Relaxed surfaces of ZnAsAlS (R3m)

Miller indices refer to the conventional cell with roughly a = 3.9 Å, c = 18.9 Å. A slab's termination, or an adsorbate's site, needn't be the most stable one. Unless it was free, the lattice is the bulk crystal's, which may come from another functional.

A (11-20) slab (7 Al, 7 As, 7 S and 7 Zn atoms), relaxed in r2SCAN:
28
Lattice="6.749 0 0 -2.2911 6.4139 0 0 0 25.7367" pbc="T T F"
As 2.437 0.747 6.638
S 4.468 4.048 7.042
Al 2.542 2.989 7.408
Zn -1.924 6.322 7.489
Al 3.409 0.111 8.787
As 1.088 4.095 8.932
S 5.598 0.851 9.004
Zn 5.583 3.239 8.95
As 2.301 0.859 10.853
Al 2.26 3.283 10.912
S 4.434 4.059 10.927
Zn 0.014 0.056 10.952
Al 3.419 0.086 12.868
S 5.595 0.859 12.868
Zn 5.576 3.268 12.868
As 1.101 4.082 12.868
Zn 0.014 0.056 14.785
Al 2.26 3.283 14.824
S 4.434 4.059 14.81
As 2.301 0.859 14.884
S 5.598 0.851 16.733
Zn 5.583 3.239 16.786
As 1.088 4.095 16.805
Al 3.409 0.111 16.949
Zn -1.924 6.322 18.248
Al 2.542 2.989 18.329
S 4.468 4.048 18.695
As 2.437 0.747 19.098

A (01-18) slab (7 Al, 7 As, 7 S and 7 Zn atoms), relaxed in r2SCAN with the first 12 atoms held:
28
Lattice="3.9322 0 0 0 11.0843 0 0 0 25.7176" pbc="T T F"
S 0 1.271 10.875
Zn 1.966 2.669 10.894
As 0 6.845 10.921
Al 1.966 8.242 10.937
S 1.966 9.565 12.828
Zn 0 10.964 12.847
As 1.966 4.055 12.874
Al 0 5.452 12.89
As 0 1.265 14.827
Al 1.966 2.662 14.842
S 0 6.775 14.781
Zn 1.966 8.174 14.799
As 0 1.274 6.788
S 0 6.668 6.909
Zn 1.966 7.758 7.433
Al 1.966 2.41 7.482
Zn 0 5.503 8.891
As 1.966 9.644 8.944
Al 0 11.061 8.896
S 1.966 4.082 8.974
S 1.966 4.064 16.676
As 1.966 9.53 16.839
Al 0 10.943 16.832
Zn 0 5.495 16.854
Zn 1.966 2.315 18.146
Al 1.966 7.677 18.394
S 0 1.259 18.681
As 0 6.497 19.061
